Relaxed surfaces of LaNiGe2 (Cmcm)

Miller indices refer to the conventional cell with roughly a = 4.3 Å, b = 16.9 Å, c = 4.2 Å. A slab's termination, or an adsorbate's site, needn't be the most stable one. Unless it was free, the lattice is the bulk crystal's, which may come from another functional.

A (131) slab with O added as an adsorbate (Ge12La6Ni6O), relaxed in RPBE with the first 13 atoms held:
25
Lattice="6.1422 0 0 1.4688 9.7156 0 0 0 22.6528" pbc="T T F"
Ni 5.439 4.272 7.113
Ge 7.022 8.432 7.114
La 2.277 5.471 7.254
Ge 0.951 2.552 7.367
Ge 3.746 2.602 7.371
Ge 5.305 6.593 7.483
La 3.838 9.48 7.604
Ni 5.396 0.897 8.086
Ni 2.364 2.926 9.435
Ge 3.912 7.066 9.729
La 5.429 4.1 9.849
Ge 0.778 1.214 10.062
Ge 3.985 1.222 10.091
La 6.931 8.063 10.282
Ge 2.285 5.112 10.364
Ni 3.877 9.221 10.673
Ni 5.468 1.43 12.08
Ge 6.944 5.652 12.444
La 2.481 2.763 12.621
Ge 2.562 9.533 12.761
Ge 5.194 9.553 12.809
La 3.886 6.506 12.965
Ni 6.953 7.953 13.048
Ge 5.68 3.438 13.363
O 3.987 4.28 13.679

A (131) slab with O added as an adsorbate (Ge12La6Ni6O), relaxed in RPBE with the first 13 atoms held:
25
Lattice="6.1422 0 0 1.4688 9.7156 0 0 0 22.6528" pbc="T T F"
Ni 5.439 4.272 7.113
Ge 7.022 8.432 7.114
La 2.277 5.471 7.254
Ge 0.951 2.552 7.367
Ge 3.746 2.602 7.371
Ge 5.305 6.593 7.483
La 3.838 9.48 7.604
Ni 5.396 0.897 8.086
Ni 2.364 2.926 9.435
Ge 3.912 7.066 9.729
La 5.429 4.1 9.849
Ge 0.778 1.214 10.062
Ge 3.985 1.222 10.091
Ge 2.294 5.127 10.35
La 6.945 8.045 10.336
Ni 3.862 9.217 10.672
Ni 5.511 1.456 12.081
La 2.394 2.871 12.674
Ge 6.897 5.668 12.794
Ge 2.556 9.562 12.772
Ge 5.163 9.641 12.789
Ge 5.352 3.672 12.988
La 3.797 6.533 13.013
Ni 6.897 8.027 13.049
O 2.286 4.991 13.756
